Relaxed structures: Fd-3m LaPt2(100) on P63/mcm Ti5Si3(10-10)

4 cells of LaPt2(100) on 3 of Ti5Si3(10-10), with [001] along [1-210]; the film is strained by −1.9% and −4.6% in the plane and +4.3% along its normal. The learned potential PET-MAD placed the film on the substrate, for up to three pairs of terminations. DFT then relaxed up to 6 Å on each side of the interface, with the rest of the substrate held and the rest of the film rigid, and the same atoms of each slab alone.

The interface (24 La, 48 Pt, 36 Si and 60 Ti atoms), relaxed in r2SCAN+rVV10:
168
Lattice="0 7.44 0 -15.3106 0 0 0 0 38.4" pbc="T T F"
Si -14.046 2.916 7.177
Si -8.942 2.916 7.177
Si -3.839 2.916 7.177
Si -11.473 4.53 7.178
Si -6.37 4.53 7.178
Si -1.266 4.53 7.178
Ti -11.491 1.917 7.281
Ti -6.388 1.917 7.281
Ti -1.284 1.917 7.281
Ti -14.03 5.529 7.28
Ti -8.926 5.529 7.28
Ti -3.823 5.529 7.28
Ti -14.036 0.944 8.76
Ti -8.932 0.944 8.76
Ti -3.829 0.944 8.76
Ti -11.482 6.496 8.76
Ti -6.378 6.496 8.76
Ti -1.275 6.496 8.76
Ti -12.758 3.721 9.321
Ti -10.207 3.72 9.329
Ti -7.655 3.721 9.321
Ti -5.104 3.72 9.329
Ti -2.551 3.721 9.321
Ti 0 3.72 9.329
Si -11.485 1.449 9.711
Si -6.381 1.449 9.711
Si -1.277 1.449 9.711
Si -14.034 5.991 9.71
Si -8.931 5.991 9.71
Si -3.827 5.991 9.71
Si -14.032 2.254 11.086
Si -8.929 2.254 11.086
Si -3.825 2.254 11.086
Si -11.482 5.185 11.087
Si -6.379 5.185 11.087
Si -1.275 5.185 11.087
Ti -12.758 0 11.477
Ti -10.207 0 11.478
Ti -7.655 0 11.477
Ti -5.104 0 11.478
Ti -2.551 0 11.477
Ti 0 0 11.478
Ti -11.483 2.79 11.995
Ti -6.379 2.79 11.995
Ti -1.276 2.79 11.995
Ti -14.035 4.65 11.995
Ti -8.931 4.65 11.995
Ti -3.828 4.65 11.995
Si -11.496 0.801 13.603
Si -6.386 0.813 13.601
Si -1.251 0.805 13.63
Ti -14.032 1.876 13.625
Ti -8.934 1.859 13.601
Ti -3.817 1.865 13.61
Ti -11.493 5.576 13.61
Ti -6.377 5.581 13.602
Ti -1.278 5.566 13.625
Si -14.058 6.636 13.63
Si -8.923 6.627 13.601
Si -3.815 6.64 13.603
Ti -11.471 2.832 15.128
Ti -3.841 4.609 15.129
Ti -6.382 2.782 15.201
Ti -8.929 4.657 15.201
Ti -1.256 2.777 15.256
Ti -14.054 4.669 15.26
Ti -5.113 0.016 15.717
Ti -10.197 7.424 15.716
Ti -7.655 0 15.752
Ti -2.54 0.027 15.773
Ti -12.77 7.416 15.774
Ti 0.001 0 15.858
Si -13.956 2.29 16.141
Si -8.967 2.28 16.107
Si -3.833 2.305 16.129
Si -11.477 5.135 16.128
Si -6.344 5.159 16.107
Si -1.359 5.154 16.14
Si -11.491 1.532 17.335
Si -3.818 5.91 17.333
Si -6.353 1.454 17.532
Si -8.955 5.984 17.53
Si -1.291 1.467 17.647
Si -14.017 5.98 17.661
Ti -7.656 3.718 17.917
Ti 0 3.725 17.862
Ti -10.182 3.679 17.974
Ti -5.128 3.759 17.974
Ti -12.736 3.725 18.071
Ti -2.574 3.718 18.066
Ti -3.883 0.842 18.22
Ti -11.424 6.598 18.215
Ti -13.935 0.959 18.345
Ti -8.879 0.979 18.343
Ti -6.431 6.458 18.344
Ti -1.375 6.489 18.345
Pt -11.066 1.545 19.697
Pt -4.25 5.879 19.693
Pt -0.904 2.574 19.993
Pt -14.41 4.824 20.019
Pt -8.757 2.879 20.171
Pt -6.562 4.555 20.171
Pt -2.63 0.647 20.3
Pt -12.702 6.768 20.282
La -5.876 1.675 20.65
La -9.439 5.759 20.648
La -13.524 2.102 21.244
La -1.793 5.314 21.239
Pt -8.594 0.948 22.13
Pt -6.724 6.482 22.133
Pt -2.929 2.668 22.155
Pt -10.564 2.837 22.178
Pt -4.754 4.59 22.176
Pt -12.389 4.756 22.154
Pt -0.86 1.002 22.347
Pt -14.456 6.426 22.35
La -11.412 0.03 22.949
La -3.912 7.391 22.956
La -7.659 3.714 23.067
La -0.002 3.711 23.314
Pt -6.693 0.917 24.176
Pt -12.447 2.792 24.19
Pt -4.808 2.783 24.201
Pt -10.514 4.647 24.201
Pt -2.872 4.636 24.189
Pt -8.629 6.513 24.174
Pt -14.306 0.872 24.289
Pt -1.016 6.557 24.287
La -9.572 1.847 25.13
La -1.991 1.832 25.146
La -13.33 5.595 25.147
La -5.75 5.577 25.133
Pt -12.448 0.908 26.206
Pt -4.793 0.908 26.206
Pt -14.343 2.79 26.218
Pt -6.688 2.79 26.218
Pt -8.62 4.628 26.206
Pt -0.965 4.628 26.206
Pt -10.515 6.51 26.218
Pt -2.86 6.51 26.218
La -11.488 3.714 27.209
La -3.832 3.714 27.209
La -7.66 7.434 27.209
La -0.005 7.434 27.209
Pt -10.578 0.964 28.267
Pt -2.923 0.964 28.267
Pt -8.573 2.745 28.263
Pt -0.917 2.745 28.263
Pt -14.406 4.684 28.267
Pt -6.751 4.684 28.267
Pt -12.4 6.465 28.263
Pt -4.745 6.465 28.263
La -13.397 1.852 29.217
La -5.742 1.852 29.217
La -9.57 5.572 29.217
La -1.915 5.572 29.217
Pt -8.677 0.793 30.239
Pt -1.022 0.793 30.239
Pt -12.504 4.513 30.239
Pt -4.849 4.513 30.239
Pt -10.454 2.894 30.266
Pt -2.798 2.894 30.266
Pt -14.281 6.614 30.266
Pt -6.626 6.614 30.266
La -7.678 3.681 31.259
La -0.023 3.681 31.259
La -11.506 7.401 31.259
La -3.85 7.401 31.259

The strained slab of Fd-3m LaPt2(100) alone (24 La and 48 Pt atoms), relaxed in r2SCAN+rVV10:
72
Lattice="0 7.44 0 -15.3106 0 0 0 0 24" pbc="T T F"
Pt -10.509 0.894 6.539
Pt -2.855 0.895 6.54
Pt -8.625 2.823 6.54
Pt -0.969 2.823 6.541
Pt -14.335 4.611 6.538
Pt -6.679 4.611 6.538
Pt -12.45 6.54 6.542
Pt -4.794 6.54 6.542
La -13.394 1.857 6.764
La -5.738 1.858 6.762
La -9.567 5.578 6.76
La -1.911 5.579 6.764
Pt -8.597 0.93 8.462
Pt -0.942 0.929 8.462
Pt -10.537 2.784 8.463
Pt -2.881 2.785 8.464
Pt -12.427 4.647 8.464
Pt -4.771 4.647 8.464
Pt -14.366 6.503 8.462
Pt -6.711 6.502 8.462
La -15.309 3.716 9.274
La -7.654 3.716 9.273
La -11.481 7.435 9.273
La -3.826 7.436 9.274
Pt -14.354 0.916 10.442
Pt -6.698 0.916 10.442
Pt -12.438 2.794 10.442
Pt -4.783 2.794 10.442
Pt -10.527 4.637 10.443
Pt -2.872 4.637 10.443
Pt -8.612 6.515 10.441
Pt -0.957 6.515 10.441
La -9.568 1.855 11.403
La -1.913 1.855 11.404
La -13.397 5.575 11.404
La -5.742 5.575 11.404
Pt -12.443 0.91 12.426
Pt -4.787 0.91 12.426
Pt -14.338 2.792 12.439
Pt -6.682 2.792 12.439
Pt -8.615 4.63 12.426
Pt -0.959 4.63 12.426
Pt -10.51 6.512 12.439
Pt -2.855 6.512 12.439
La -11.482 3.715 13.43
La -3.827 3.715 13.43
La -7.654 7.435 13.43
La 0.001 7.435 13.43
Pt -10.573 0.966 14.488
Pt -2.917 0.966 14.488
Pt -8.567 2.747 14.483
Pt -0.912 2.747 14.483
Pt -14.4 4.686 14.488
Pt -6.745 4.686 14.488
Pt -12.395 6.467 14.483
Pt -4.739 6.467 14.483
La -13.392 1.853 15.437
La -5.736 1.853 15.437
La -9.564 5.573 15.437
La -1.909 5.573 15.437
Pt -8.671 0.795 16.46
Pt -1.016 0.795 16.46
Pt -10.448 2.896 16.487
Pt -2.793 2.896 16.487
Pt -12.499 4.515 16.46
Pt -4.844 4.515 16.46
Pt -14.276 6.616 16.487
Pt -6.62 6.616 16.487
La -7.673 3.683 17.479
La -0.017 3.683 17.479
La -11.5 7.403 17.479
La -3.845 7.403 17.479

The interface (24 La, 48 Pt, 36 Si and 60 Ti atoms), relaxed in r2SCAN+rVV10:
168
Lattice="0 7.44 0 -15.3106 0 0 0 0 38.4" pbc="T T F"
Si -14.034 2.251 7.032
Si -8.931 2.251 7.032
Si -3.827 2.251 7.032
Si -11.484 5.204 7.032
Si -6.381 5.204 7.032
Si -1.277 5.204 7.032
Ti -12.76 0.009 7.403
Ti -10.207 0.006 7.401
Ti -7.657 0.009 7.403
Ti -5.103 0.006 7.401
Ti -2.553 0.009 7.403
Ti 0 0.006 7.401
Ti -11.477 2.777 7.89
Ti -6.374 2.777 7.89
Ti -1.27 2.777 7.89
Ti -14.032 4.681 7.874
Ti -8.929 4.681 7.874
Ti -3.825 4.681 7.874
Si -11.481 0.818 9.535
Si -6.377 0.818 9.535
Si -1.274 0.818 9.535
Si -14.036 6.625 9.533
Si -8.933 6.625 9.533
Si -3.829 6.625 9.533
Ti -14.033 1.898 9.57
Ti -8.93 1.898 9.57
Ti -3.826 1.898 9.57
Ti -11.485 5.544 9.57
Ti -6.382 5.544 9.57
Ti -1.278 5.544 9.57
Ti -11.484 2.793 11.15
Ti -6.38 2.793 11.15
Ti -1.277 2.793 11.15
Ti -14.037 4.647 11.147
Ti -8.933 4.647 11.147
Ti -3.83 4.647 11.147
Ti -12.759 0.001 11.676
Ti -10.206 0 11.678
Ti -7.655 0.001 11.676
Ti -5.103 0 11.678
Ti -2.552 0.001 11.676
Ti 0.001 0 11.678
Si -14.035 2.261 12.058
Si -8.931 2.261 12.058
Si -3.828 2.261 12.058
Si -11.483 5.179 12.058
Si -6.379 5.179 12.058
Si -1.276 5.179 12.058
Si -11.483 1.459 13.448
Si -6.379 1.459 13.448
Si -1.276 1.459 13.448
Si -14.035 5.981 13.448
Si -8.931 5.981 13.448
Si -3.828 5.981 13.448
Ti -15.307 3.712 13.825
Ti -12.753 3.721 13.843
Ti -10.206 3.725 13.844
Ti -5.109 3.731 13.836
Ti -2.557 3.716 13.822
Ti -7.658 3.73 13.86
Ti -14.034 0.919 14.331
Ti -8.928 0.938 14.369
Ti -3.842 0.936 14.37
Ti -11.496 6.511 14.402
Ti -6.38 6.525 14.371
Ti -1.262 6.502 14.386
Ti -11.437 1.812 15.942
Ti -1.329 1.808 15.937
Ti -6.404 1.895 15.953
Si -14.031 2.872 15.964
Si -8.955 2.934 15.996
Si -3.846 2.951 15.98
Si -11.479 4.495 16.012
Si -1.282 4.452 15.963
Si -6.355 4.561 16
Ti -14.024 5.516 15.983
Ti -8.947 5.629 15.974
Ti -3.815 5.623 15.978
Ti -14.02 0.757 17.355
Ti -3.884 0.985 17.548
Ti -1.189 6.366 17.535
Ti -8.923 0.967 17.598
Ti -6.335 6.544 17.588
Ti -11.52 6.398 17.724
Ti -2.539 3.62 18.143
Ti -0.019 3.591 18.129
Ti -7.677 3.785 18.127
Ti -12.77 3.596 18.151
Ti -10.224 3.676 18.2
Ti -5.087 3.795 18.181
Si -1.226 1.281 18.329
Si -11.483 1.39 18.408
Si -6.446 1.518 18.421
Si -3.631 6.044 18.43
Si -14.057 5.903 18.541
Si -8.921 6.016 18.48
Pt -10.191 0.049 20.047
Pt -2.625 0.217 20.014
Pt -8.451 1.97 20.049
Pt -12.002 5.361 20.107
Pt -0.893 2.224 20.415
Pt -6.397 3.66 20.437
Pt -14.062 3.822 20.412
Pt -4.503 5.441 20.448
La -13.327 0.887 20.709
La -1.468 5.08 20.919
La -5.417 0.85 21.058
La -9.235 4.679 21.193
Pt -8.288 0.047 22.21
Pt -10.28 1.845 22.219
Pt -0.598 0.141 22.316
Pt -13.945 5.718 22.331
Pt -2.695 1.793 22.363
Pt -12.13 3.725 22.372
Pt -6.414 5.563 22.383
Pt -4.497 3.697 22.471
La -11.217 6.597 23.087
La -14.987 2.835 23.225
La -7.362 2.724 23.275
La -3.497 6.51 23.272
Pt -6.417 0.012 24.311
Pt -12.123 1.844 24.321
Pt -10.201 3.703 24.299
Pt -2.538 3.677 24.344
Pt -8.36 5.606 24.299
Pt -0.668 5.583 24.267
Pt -14.063 0.022 24.37
Pt -4.487 1.845 24.393
La -9.301 0.905 25.249
La -1.599 0.935 25.29
La -13.064 4.68 25.254
La -5.462 4.65 25.283
Pt -14.042 1.867 26.334
Pt -6.387 1.867 26.334
Pt -8.32 3.705 26.322
Pt -0.664 3.705 26.322
Pt -10.215 5.587 26.334
Pt -2.56 5.587 26.334
Pt -12.147 7.425 26.322
Pt -4.492 7.425 26.322
La -11.187 2.79 27.325
La -3.532 2.79 27.325
La -15.015 6.51 27.325
La -7.359 6.51 27.325
Pt -10.278 0.041 28.383
Pt -2.622 0.041 28.383
Pt -8.272 1.822 28.378
Pt -0.617 1.822 28.378
Pt -14.105 3.761 28.383
Pt -6.45 3.761 28.383
Pt -12.1 5.542 28.378
Pt -4.444 5.542 28.378
La -13.097 0.928 29.332
La -5.441 0.928 29.332
La -9.269 4.648 29.332
La -1.614 4.648 29.332
Pt -10.153 1.97 30.382
Pt -2.498 1.97 30.382
Pt -12.204 3.589 30.355
Pt -4.548 3.589 30.355
Pt -13.981 5.69 30.382
Pt -6.325 5.69 30.382
Pt -8.376 7.309 30.355
Pt -0.721 7.309 30.355
La -15.033 2.757 31.374
La -7.377 2.757 31.374
La -11.205 6.477 31.374
La -3.55 6.477 31.374

The interface (24 La, 48 Pt, 36 Si and 60 Ti atoms), relaxed in r2SCAN+rVV10:
168
Lattice="0 7.44 0 -15.3106 0 0 0 0 38.4" pbc="T T F"
Si -14.046 2.916 7.095
Si -8.942 2.916 7.095
Si -3.839 2.916 7.095
Si -11.473 4.53 7.096
Si -6.37 4.53 7.096
Si -1.266 4.53 7.096
Ti -11.491 1.917 7.198
Ti -6.388 1.917 7.198
Ti -1.284 1.917 7.198
Ti -14.03 5.529 7.197
Ti -8.926 5.529 7.197
Ti -3.823 5.529 7.197
Ti -14.036 0.944 8.678
Ti -8.932 0.944 8.678
Ti -3.829 0.944 8.678
Ti -11.482 6.496 8.678
Ti -6.378 6.496 8.678
Ti -1.275 6.496 8.678
Ti -12.758 3.721 9.239
Ti -10.207 3.72 9.246
Ti -7.655 3.721 9.239
Ti -5.104 3.72 9.246
Ti -2.551 3.721 9.239
Ti 0 3.72 9.246
Si -11.485 1.449 9.628
Si -6.381 1.449 9.628
Si -1.277 1.449 9.628
Si -14.034 5.991 9.627
Si -8.931 5.991 9.627
Si -3.827 5.991 9.627
Si -14.032 2.254 11.003
Si -8.929 2.254 11.003
Si -3.825 2.254 11.003
Si -11.482 5.185 11.005
Si -6.379 5.185 11.005
Si -1.275 5.185 11.005
Ti -12.758 0 11.395
Ti -10.207 0 11.396
Ti -7.655 0 11.395
Ti -5.104 0 11.396
Ti -2.551 0 11.395
Ti 0 0 11.396
Ti -11.483 2.79 11.912
Ti -6.379 2.79 11.912
Ti -1.276 2.79 11.912
Ti -14.035 4.65 11.912
Ti -8.931 4.65 11.912
Ti -3.828 4.65 11.912
Si -11.473 0.801 13.549
Si -6.397 0.81 13.512
Si -1.239 0.822 13.518
Ti -14.014 1.881 13.54
Ti -8.95 1.86 13.545
Ti -3.831 1.858 13.519
Ti -6.404 5.582 13.518
Ti -1.276 5.599 13.523
Si -14.036 6.643 13.536
Si -8.964 6.63 13.544
Si -3.831 6.628 13.5
Ti -11.499 5.567 13.55
Ti -1.314 2.876 15.022
Ti -3.879 4.613 15.044
Ti -11.503 2.783 15.147
Ti -6.422 2.829 15.051
Ti -8.969 4.634 15.142
Ti -14.065 4.695 15.165
Ti -2.552 0.051 15.598
Ti -5.117 7.415 15.602
Ti -12.766 0.019 15.701
Ti -15.293 7.413 15.706
Ti -7.672 7.439 15.666
Ti -10.22 7.42 15.757
Si -6.428 5.164 16.035
Si -1.385 5.209 16.044
Si -8.93 2.248 16.089
Si -14.09 2.318 16.055
Si -3.884 2.272 16.051
Si -11.532 5.149 16.087
Si -6.243 1.498 17.223
Si -1.297 1.561 17.198
Si -3.777 5.983 17.203
Si -11.553 1.472 17.515
Si -8.788 5.936 17.489
Si -13.983 6.032 17.596
Ti -5.17 3.768 17.843
Ti -2.634 3.757 17.847
Ti -0.053 3.83 17.826
Ti -7.64 3.617 17.885
Ti -10.206 3.711 17.857
Ti -12.795 3.761 17.965
Ti -6.246 6.573 18.221
Ti -3.765 0.86 18.282
Ti -14.199 1.055 18.292
Ti -11.337 6.445 18.335
Ti -1.35 6.694 18.255
Ti -9.021 0.884 18.432
Pt -6.771 1.535 19.527
Pt -1.536 2.216 19.497
Pt -4.138 5.556 19.528
Pt -14.328 3.114 20.125
Pt -10.421 4.296 20.296
Pt -14.965 0.129 20.511
Pt -2.681 0.145 20.688
La -7.868 5.587 20.654
Pt -10.224 7.119 20.652
La -11.958 1.813 20.817
La -4.525 2.677 20.899
La -1.301 5.07 20.939
La -13.039 5.5 21.14
La -8.478 2.132 21.844
La -4.81 6.329 22.267
La -0.8 1.952 22.45
Pt -13.338 3.257 23.288
Pt -9.39 7.16 23.321
Pt -1.984 6.793 23.44
Pt -3.681 1.449 23.513
Pt -5.67 3.32 23.457
Pt -15.231 5.076 23.542
Pt -7.514 5.244 23.512
Pt -11.338 1.521 23.683
La -10.503 4.405 23.858
La -13.952 0.232 24.283
La -6.638 0.602 24.483
La -2.773 4.165 24.496
Pt -7.611 3.288 25.424
Pt -9.377 1.344 25.538
Pt -1.683 1.296 25.476
Pt -15.123 3.162 25.47
Pt -13.184 5.019 25.466
Pt -5.598 5.098 25.512
Pt -11.254 6.89 25.473
Pt -3.726 6.988 25.526
La -12.269 2.301 26.49
La -4.614 2.301 26.49
La -8.442 6.021 26.49
La -0.786 6.021 26.49
Pt -15.135 1.369 27.46
Pt -7.48 1.369 27.46
Pt -9.396 3.216 27.475
Pt -1.74 3.216 27.475
Pt -11.307 5.089 27.46
Pt -3.652 5.089 27.46
Pt -13.223 6.936 27.475
Pt -5.568 6.936 27.475
La -10.362 0.438 28.641
La -2.706 0.438 28.641
La -14.189 4.158 28.641
La -6.534 4.158 28.641
Pt -13.229 1.356 29.441
Pt -5.574 1.356 29.441
Pt -11.312 3.249 29.439
Pt -3.656 3.249 29.439
Pt -9.401 5.076 29.441
Pt -1.746 5.076 29.441
Pt -15.139 6.969 29.439
Pt -7.484 6.969 29.439
La -8.452 2.302 31.163
La -0.797 2.302 31.163
La -12.28 6.022 31.163
La -4.625 6.022 31.163
Pt -11.294 1.353 31.375
Pt -3.639 1.353 31.375
Pt -13.257 3.258 31.37
Pt -5.601 3.258 31.37
Pt -15.122 5.073 31.375
Pt -7.466 5.073 31.375
Pt -9.429 6.978 31.37
Pt -1.774 6.978 31.37

The strained slab of Fd-3m LaPt2(100) alone (24 La and 48 Pt atoms), relaxed in r2SCAN+rVV10:
72
Lattice="0 7.44 0 -15.3106 0 0 0 0 25.6" pbc="T T F"
Pt -2.159 2.682 6.895
Pt -14.848 3.292 6.966
Pt -4.962 5.786 7.201
La -1.854 5.504 7.272
La -4.803 2.833 7.84
La -12.622 1.568 7.982
La -8.225 5.826 8.018
Pt -2.908 0.417 8.231
Pt -10.557 3.988 8.263
La -13.315 5.128 8.34
Pt -6.482 0.607 8.492
Pt -15.221 7.199 8.807
Pt -10.965 6.795 8.854
La -8.738 2.126 9.418
La -0.852 2.391 9.443
La -4.762 6.063 9.837
Pt -13.381 3.119 10.705
Pt -5.608 3.285 10.719
Pt -7.602 5.043 10.69
Pt 0.001 5.017 10.703
Pt -1.93 6.856 10.723
Pt -11.361 1.358 10.761
Pt -3.649 1.521 10.789
Pt -9.266 7.053 10.945
La -10.699 4.42 11.198
La -14.036 0.219 11.449
La -6.623 0.608 11.725
La -2.73 4.139 11.837
Pt -1.704 1.289 12.741
Pt -7.59 3.251 12.715
Pt -13.274 5.072 12.746
Pt -9.524 1.501 12.805
Pt -15.202 3.211 12.759
Pt -5.683 5.123 12.816
Pt -11.355 6.985 12.828
Pt -3.757 6.996 12.77
La -12.322 2.328 13.779
La -4.667 2.328 13.779
La -8.494 6.048 13.779
La -0.839 6.048 13.779
Pt -15.188 1.396 14.749
Pt -7.532 1.396 14.749
Pt -11.36 5.116 14.749
Pt -3.705 5.116 14.749
Pt -9.448 3.243 14.764
Pt -1.793 3.243 14.764
Pt -13.276 6.963 14.764
Pt -5.621 6.963 14.764
La -10.414 0.466 15.93
La -2.759 0.466 15.93
La -14.242 4.186 15.93
La -6.587 4.186 15.93
Pt -13.282 1.383 16.73
Pt -5.626 1.383 16.73
Pt -11.364 3.276 16.728
Pt -3.709 3.276 16.728
Pt -9.454 5.103 16.73
Pt -1.799 5.103 16.73
Pt -15.192 6.996 16.728
Pt -7.537 6.996 16.728
La -8.505 2.329 18.452
La -0.85 2.329 18.452
La -12.333 6.049 18.452
La -4.678 6.049 18.452
Pt -11.347 1.38 18.664
Pt -3.691 1.38 18.664
Pt -13.309 3.285 18.659
Pt -5.654 3.285 18.659
Pt -15.174 5.1 18.664
Pt -7.519 5.1 18.664
Pt -9.482 7.005 18.659
Pt -1.826 7.005 18.659
